Relaxed structures from a DFT study of Si on In's site at the In core of the 30° Shockley partial in InP (F-43m)

They can include metastable forms and reference structures, such as a clean host or a free molecule. Learned potentials proposed many of the starting structures, and made any amorphous part.

The defect in the dipole's cell (In287P288Si, charge +1), relaxed in r2SCAN:
576
Lattice="22.3452 -20.4671 0.9988 21.172 20.4671 -0.9253 0 0 16.707" pbc="T T T"
P 13.006 9.794 -0.407
In 27.543 7.229 -0.252
P 27.512 9.78 -0.254
In 15.431 10.645 -0.283
In 29.913 10.627 -0.338
P 15.457 13.213 -0.267
P 17.892 6.392 -0.228
P 25.141 6.376 -0.191
In 20.31 7.23 -0.192
P 20.282 9.785 -0.208
In 22.695 10.631 -0.202
P 22.698 13.187 -0.164
In 17.888 14.046 -0.173
In 25.104 14.036 -0.198
In 25.208 3.822 -0.13
P 17.956 16.606 -0.075
P 25.13 16.591 -0.116
In 20.384 17.473 -0.059
In 15.86 0.442 0.035
In 22.953 0.416 0.032
P 13.523 -0.482 0.141
In 28 -2.986 0.246
In 13.55 -3.038 0.294
P 30.535 -7.218 0.39
P 33.006 -3.733 0.374
In 11.178 -6.572 0.485
In 32.955 -6.325 0.483
P 11.228 -4.056 0.495
P 8.741 -7.296 0.622
In 6.348 -3.009 0.738
In 35.468 -2.987 0.836
In 33.629 0.666 0.823
P 6.392 -0.445 0.869
In 4.059 0.469 0.988
P 42.935 -0.434 1.101
In 40.534 0.427 1.172
P 4.406 3.004 1.244
P 35.814 -0.481 1.299
In 6.859 3.833 1.304
P 6.92 6.39 1.42
In 35.962 3.917 1.487
P 9.974 -0.64 1.632
P 35.982 6.455 1.551
In 9.358 7.205 1.616
P 11.891 2.921 1.718
P 33.583 3.079 1.66
In 31.152 7.271 1.721
P 31.137 9.816 1.738
In 11.794 10.669 1.664
In 14.301 3.827 1.844
P 14.242 6.385 1.764
P 28.76 6.395 1.83
In 16.666 7.235 1.849
P 16.649 9.795 1.818
In 26.308 10.63 1.842
In 28.807 3.843 1.867
P 21.52 6.381 1.905
In 23.93 7.228 1.895
P 23.901 9.783 1.884
In 19.072 10.634 1.879
P 19.091 13.192 1.916
P 26.304 13.185 1.877
In 21.506 14.045 1.933
P 31.534 -0.363 1.994
P 19.18 2.979 1.955
P 26.423 2.971 1.961
In 21.592 3.826 1.972
P 21.565 16.603 2.024
In 23.977 17.468 1.998
P 24.196 -0.437 2.12
In 12.244 0.409 2.143
In 19.35 0.43 2.135
In 26.595 0.421 2.096
In 21.938 -16.617 2.247
P 16.95 -0.426 2.185
P 19.527 -17.482 2.295
P 22.005 -14.058 2.334
In 24.423 -13.206 2.34
In 22.001 -6.387 2.34
P 21.937 -3.832 2.265
In 17.104 -2.98 2.299
In 24.351 -2.989 2.275
In 17.216 -13.181 2.395
P 17.208 -10.631 2.425
P 24.45 -10.644 2.371
In 19.617 -9.787 2.376
In 26.872 -9.797 2.417
P 19.589 -7.232 2.358
P 26.873 -7.233 2.386
In 14.755 -6.407 2.447
P 14.711 -3.85 2.408
P 29.274 -3.809 2.356
In 31.692 -2.904 2.388
In 29.296 -6.377 2.461
In 9.963 -3.105 2.478
P 31.726 -10.684 2.561
In 12.378 -9.824 2.568
P 12.36 -7.274 2.609
P 34.164 -7.22 2.601
In 7.534 -6.44 2.716
In 36.603 -6.418 2.832
P 7.56 -3.888 2.777
In 7.819 0.427 2.804
P 36.663 -3.858 2.933
In 39.099 -2.997 3.021
P 2.974 -0.439 3.095
In 0.589 0.438 3.151
P 39.319 -0.44 3.253
In 36.949 0.481 3.373
P 8.132 2.927 3.377
P 37.107 3.026 3.572
In 10.591 3.723 3.745
P 10.582 6.309 3.728
In 34.78 7.26 3.662
In 32.368 3.888 3.759
P 32.371 6.432 3.786
In 12.998 7.213 3.835
P 13.003 9.788 3.774
In 29.927 10.655 3.832
In 27.549 7.24 3.921
P 27.524 9.794 3.92
In 15.43 10.631 3.904
P 15.458 13.194 3.932
P 15.525 2.972 3.97
P 30.008 3 3.964
In 17.95 3.824 4.028
In 25.211 3.829 4.04
P 17.883 6.383 3.952
P 25.147 6.383 3.98
In 20.304 7.227 3.989
P 20.282 9.786 3.971
In 22.697 10.636 3.977
P 22.711 13.196 4.014
In 17.882 14.041 4.006
In 25.122 14.053 3.98
In 30.223 0.461 4.051
P 22.814 2.972 4.065
P 17.947 16.599 4.104
P 25.186 16.615 4.062
In 20.369 17.462 4.123
P 20.588 -0.435 4.209
P 27.835 -0.435 4.188
In 15.664 0.427 4.237
In 22.98 0.421 4.193
P 23.129 -17.472 4.334
In 25.551 -16.612 4.34
In 20.723 -2.987 4.347
In 18.348 -16.607 4.398
P 25.627 -14.055 4.433
In 20.807 -13.198 4.43
P 23.219 -7.234 4.435
In 18.38 -6.394 4.449
P 18.321 -3.84 4.38
P 25.587 -3.833 4.379
In 28.009 -2.987 4.418
P 13.224 -0.436 4.369
P 18.396 -14.05 4.475
In 28.052 -13.21 4.5
P 20.82 -10.64 4.463
P 28.089 -10.647 4.517
In 16.003 -9.802 4.526
In 23.235 -9.792 4.457
P 15.977 -7.25 4.519
In 25.639 -6.393 4.462
P 32.972 -3.743 4.547
In 13.478 -2.987 4.475
P 13.603 -10.666 4.622
In 30.516 -9.801 4.63
P 30.529 -7.225 4.571
In 11.117 -6.362 4.671
In 32.949 -6.333 4.662
P 11.061 -3.771 4.688
P 8.736 -7.261 4.796
In 6.433 -3.004 4.909
In 35.422 -3.001 5.01
P 6.729 -0.442 4.999
In 4.282 0.426 5.14
P 42.893 -0.446 5.281
P 35.727 -0.454 5.429
In 40.517 0.438 5.351
P 4.44 2.981 5.413
In 6.881 3.814 5.463
P 6.93 6.378 5.584
In 35.988 3.914 5.701
P 35.976 6.454 5.75
In 9.362 7.204 5.786
In 11.792 10.673 5.841
In 33.565 0.667 5.885
P 11.841 2.886 5.925
P 33.564 3.15 5.886
P 14.228 6.363 5.946
In 31.15 7.271 5.882
P 31.136 9.817 5.902
In 14.273 3.797 6.034
P 28.758 6.396 6.002
In 16.654 7.223 6.03
P 16.644 9.787 6.005
In 26.31 10.622 6.017
P 19.189 2.977 6.127
P 26.414 2.969 6.13
In 21.599 3.823 6.145
In 28.798 3.845 6.056
P 21.526 6.377 6.08
In 23.936 7.223 6.071
P 23.903 9.777 6.06
In 19.067 10.632 6.058
P 19.087 13.193 6.095
P 26.3 13.175 6.058
In 21.504 14.047 6.109
P 31.374 -0.439 6.227
P 21.565 16.606 6.198
In 23.978 17.478 6.161
P 16.974 -0.435 6.283
P 24.18 -0.442 6.293
In 19.369 0.427 6.272
In 26.576 0.417 6.257
In 21.929 -16.612 6.431
P 21.933 -3.835 6.448
P 19.517 -17.474 6.479
P 22.002 -14.055 6.514
In 24.417 -13.198 6.52
P 24.446 -10.641 6.549
P 19.585 -7.234 6.542
In 21.998 -6.391 6.52
P 14.713 -3.858 6.535
P 29.255 -3.823 6.54
In 17.105 -2.988 6.456
In 24.345 -2.993 6.451
In 17.213 -13.183 6.579
P 17.205 -10.632 6.613
In 19.615 -9.789 6.557
In 26.868 -9.8 6.598
P 26.864 -7.238 6.564
In 14.76 -6.412 6.605
In 29.286 -6.39 6.642
In 31.69 -2.984 6.611
In 12.106 0.401 6.565
P 31.726 -10.687 6.736
In 12.377 -9.827 6.702
P 12.362 -7.28 6.698
P 34.158 -7.218 6.782
In 7.532 -6.461 6.909
In 9.93 -3.107 6.918
In 36.591 -6.396 7.011
P 7.531 -3.913 6.998
P 36.64 -3.835 7.115
In 39.087 -3.003 7.196
P 2.986 -0.425 7.195
In 7.683 0.444 7.229
In 0.585 0.435 7.289
P 39.322 -0.45 7.42
In 36.945 0.43 7.589
P 8.091 2.964 7.579
P 9.934 -0.632 7.742
P 37.098 2.994 7.775
In 10.561 3.745 7.942
P 10.574 6.325 7.907
In 34.763 7.294 7.852
In 32.35 3.937 8.024
P 32.351 6.477 7.968
In 12.995 7.221 8.012
P 13.003 9.795 7.95
In 29.922 10.615 8.014
P 15.555 2.976 8.143
P 29.993 3.002 8.139
P 17.893 6.39 8.127
In 27.549 7.226 8.102
P 20.284 9.783 8.145
P 27.516 9.777 8.098
In 15.427 10.652 8.084
P 15.449 13.222 8.116
P 22.81 2.965 8.245
In 17.968 3.837 8.199
In 25.211 3.816 8.22
P 25.146 6.371 8.159
In 20.312 7.228 8.163
In 22.698 10.629 8.152
P 22.7 13.184 8.189
In 25.106 14.034 8.155
In 17.88 14.052 8.185
P 25.132 16.589 8.237
In 30.143 0.457 8.302
P 17.941 16.612 8.287
In 20.371 17.473 8.3
P 20.553 -0.43 8.393
P 27.764 -0.443 8.36
In 15.862 0.442 8.389
In 22.963 0.413 8.374
P 23.131 -17.477 8.507
In 25.557 -16.617 8.501
In 20.708 -2.982 8.524
P 13.525 -0.482 8.495
In 18.326 -16.617 8.585
P 25.628 -14.06 8.601
In 20.801 -13.205 8.61
P 20.817 -10.647 8.64
In 23.23 -9.8 8.637
P 23.213 -7.243 8.613
In 18.368 -6.387 8.629
In 25.629 -6.4 8.64
P 18.301 -3.83 8.56
P 25.572 -3.843 8.555
In 13.551 -3.038 8.648
In 27.987 -2.988 8.597
P 18.393 -14.059 8.655
In 28.057 -13.226 8.669
P 28.089 -10.659 8.693
In 15.989 -9.79 8.706
P 15.959 -7.235 8.701
P 30.527 -7.234 8.748
P 13.577 -10.622 8.802
In 30.515 -9.808 8.806
In 11.18 -6.575 8.84
In 32.944 -6.326 8.845
P 11.229 -4.059 8.849
P 32.987 -3.747 8.751
P 8.745 -7.306 8.975
In 6.35 -3.01 9.091
In 35.439 -2.89 9.197
P 6.394 -0.446 9.224
In 4.062 0.468 9.344
P 35.544 -0.363 9.545
P 42.905 -0.432 9.461
In 40.494 0.417 9.544
P 4.408 3.002 9.599
In 6.86 3.833 9.659
P 6.921 6.39 9.775
In 35.875 3.882 9.871
P 35.965 6.429 9.912
P 9.976 -0.641 9.986
P 33.523 2.996 10.028
In 9.359 7.207 9.972
In 11.794 10.676 10.021
P 11.892 2.921 10.071
P 14.243 6.385 10.117
In 31.157 7.261 10.09
P 31.138 9.809 10.098
In 14.302 3.827 10.198
In 28.8 3.841 10.24
P 28.76 6.393 10.187
In 16.667 7.234 10.204
In 23.935 7.223 10.247
P 16.651 9.793 10.174
P 23.904 9.778 10.237
In 19.074 10.633 10.232
In 26.312 10.626 10.195
P 26.306 13.181 10.229
P 19.185 2.975 10.308
P 26.416 2.965 10.316
In 21.597 3.821 10.325
P 21.525 6.376 10.258
P 19.093 13.191 10.266
In 21.508 14.045 10.286
In 23.979 17.468 10.35
P 31.336 -0.428 10.358
P 21.567 16.602 10.374
P 16.955 -0.427 10.538
P 24.181 -0.444 10.476
In 12.246 0.409 10.497
In 19.357 0.426 10.487
In 26.578 0.412 10.452
In 21.924 -16.624 10.606
P 21.93 -3.838 10.619
In 24.343 -2.996 10.628
P 19.512 -17.491 10.657
P 21.996 -14.066 10.692
In 24.414 -13.215 10.696
P 24.439 -10.656 10.727
In 19.608 -9.795 10.73
P 26.85 -7.253 10.74
P 19.584 -7.239 10.713
In 21.995 -6.394 10.695
P 29.222 -3.847 10.711
In 17.105 -2.981 10.653
In 31.624 -2.931 10.744
In 17.196 -13.196 10.751
P 17.2 -10.643 10.781
In 26.86 -9.813 10.771
In 14.755 -6.408 10.804
In 29.271 -6.404 10.813
P 14.712 -3.851 10.763
In 9.964 -3.106 10.831
P 31.726 -10.683 10.918
In 12.378 -9.827 10.929
P 12.36 -7.277 10.966
P 34.159 -7.213 10.96
In 7.537 -6.444 11.067
P 7.561 -3.892 11.129
In 33.583 0.595 11.143
In 36.579 -6.355 11.195
In 7.823 0.427 11.156
P 36.615 -3.78 11.313
In 39.074 -2.987 11.379
P 2.97 -0.44 11.447
In 0.583 0.435 11.5
P 39.235 -0.432 11.62
In 36.803 0.423 11.675
P 8.135 2.928 11.731
P 37.065 2.975 11.927
In 34.769 7.241 12.023
In 10.592 3.725 12.099
In 32.374 3.879 12.102
P 10.584 6.31 12.082
P 13.005 9.79 12.126
P 32.359 6.426 12.174
In 13 7.215 12.188
In 29.924 10.657 12.186
P 15.527 2.971 12.323
P 30.002 2.988 12.322
P 17.886 6.378 12.304
P 25.148 6.379 12.336
In 20.306 7.225 12.34
In 27.549 7.236 12.278
P 20.285 9.783 12.322
P 27.524 9.791 12.275
In 15.429 10.643 12.251
In 22.7 10.634 12.328
P 15.457 13.209 12.269
In 25.125 14.052 12.331
In 30.153 0.433 12.414
P 22.816 2.969 12.423
In 17.953 3.82 12.38
In 25.215 3.825 12.399
P 22.714 13.194 12.365
In 17.885 14.041 12.354
P 17.951 16.598 12.443
P 25.189 16.614 12.413
In 20.37 17.463 12.47
P 20.587 -0.439 12.567
P 27.773 -0.442 12.576
In 15.666 0.426 12.589
In 22.979 0.418 12.554
P 23.129 -17.475 12.687
In 18.301 -16.631 12.75
In 25.55 -16.612 12.693
P 18.319 -3.845 12.736
P 25.571 -3.843 12.737
In 20.721 -2.992 12.703
P 13.226 -0.436 12.722
P 18.376 -14.07 12.828
P 25.627 -14.056 12.787
In 20.788 -13.211 12.785
P 20.809 -10.651 12.817
In 23.225 -9.801 12.812
P 23.209 -7.243 12.791
In 18.377 -6.4 12.805
In 25.629 -6.401 12.818
In 13.478 -2.987 12.829
In 27.987 -2.988 12.772
In 28.052 -13.21 12.855
P 28.088 -10.647 12.871
In 15.998 -9.811 12.882
P 15.975 -7.258 12.874
P 30.525 -7.223 12.922
P 32.943 -3.733 12.893
P 13.601 -10.681 12.982
In 30.515 -9.799 12.985
In 11.116 -6.361 13.025
In 32.941 -6.321 13.016
P 11.061 -3.77 13.042
P 8.735 -7.26 13.15
In 6.435 -3.004 13.259
P 6.731 -0.442 13.349
In 35.344 -2.878 13.388
In 4.284 0.427 13.488
P 42.883 -0.444 13.626
In 40.504 0.439 13.676
P 4.443 2.982 13.764
In 6.883 3.816 13.816
P 35.458 -0.284 13.904
P 6.932 6.38 13.938
In 35.92 3.803 14.063
P 35.942 6.368 14.103
In 9.364 7.208 14.14
P 33.5 2.92 14.24
In 31.133 7.29 14.239
In 11.796 10.678 14.193
P 11.841 2.886 14.279
P 14.229 6.362 14.298
P 16.647 9.785 14.346
P 31.13 9.83 14.261
In 14.273 3.796 14.386
In 28.813 3.834 14.415
P 21.524 6.377 14.434
P 28.753 6.39 14.362
In 16.655 7.222 14.378
In 23.934 7.223 14.424
P 23.901 9.778 14.414
In 19.07 10.631 14.407
In 26.308 10.623 14.37
P 19.091 13.192 14.442
P 26.299 13.176 14.412
P 31.518 -0.308 14.52
P 19.189 2.976 14.482
P 26.42 2.973 14.496
In 21.599 3.823 14.5
In 21.508 14.046 14.458
P 21.57 16.606 14.544
In 23.981 17.479 14.51
P 16.972 -0.437 14.637
In 19.366 0.426 14.627
In 26.554 0.423 14.635
P 24.166 -0.444 14.665
P 19.512 -17.476 14.82
In 21.924 -16.611 14.777
P 21.928 -3.842 14.806
In 17.104 -2.989 14.81
In 24.34 -2.996 14.809
Si 33.549 0.703 14.8
P 22.001 -14.054 14.864
In 17.176 -13.226 14.93
In 24.417 -13.194 14.872
P 24.451 -10.635 14.902
In 19.6 -9.807 14.911
P 19.579 -7.248 14.897
P 26.88 -7.22 14.917
In 21.991 -6.399 14.876
P 14.712 -3.859 14.888
P 29.282 -3.776 14.89
In 31.713 -2.89 14.946
In 12.105 0.402 14.917
P 17.19 -10.665 14.966
In 26.875 -9.786 14.95
In 14.759 -6.414 14.958
In 29.305 -6.355 14.99
P 31.73 -10.682 15.089
In 12.376 -9.828 15.054
P 12.361 -7.28 15.052
P 34.165 -7.21 15.127
In 7.53 -6.457 15.262
In 36.595 -6.376 15.341
In 9.928 -3.105 15.271
P 7.53 -3.909 15.351
P 36.649 -3.804 15.42
In 39.111 -3.006 15.539
P 2.99 -0.425 15.542
In 0.591 0.438 15.628
In 7.682 0.445 15.581
P 39.358 -0.458 15.764
In 36.977 0.374 15.908
P 8.09 2.964 15.932
P 9.933 -0.631 16.095
P 37.117 2.951 16.123
In 34.77 7.291 16.188
In 10.561 3.745 16.295
In 32.374 3.958 16.326
P 10.575 6.325 16.26
P 32.355 6.485 16.309
In 12.996 7.219 16.363
P 15.554 2.976 16.496
P 30.023 2.991 16.501
In 30.178 0.429 16.639
P 22.808 2.968 16.602
In 17.966 3.839 16.552
P 27.797 -0.44 16.717
P 20.547 -0.429 16.751
P 23.134 -17.473 16.851
In 18.332 -16.62 16.928
In 25.559 -16.613 16.851
P 18.3 -3.832 16.914
P 25.583 -3.837 16.91
In 20.707 -2.982 16.88
P 18.391 -14.064 17.004
P 25.631 -14.055 16.952
In 20.8 -13.204 16.96
In 28.06 -13.219 17.02
P 28.093 -10.65 17.044
P 20.819 -10.647 16.993
In 23.233 -9.796 16.989
P 23.22 -7.238 16.967
In 18.367 -6.388 16.981
In 25.638 -6.394 16.993
In 15.99 -9.793 17.055
P 15.959 -7.238 17.053
P 13.579 -10.626 17.151
In 30.519 -9.798 17.157
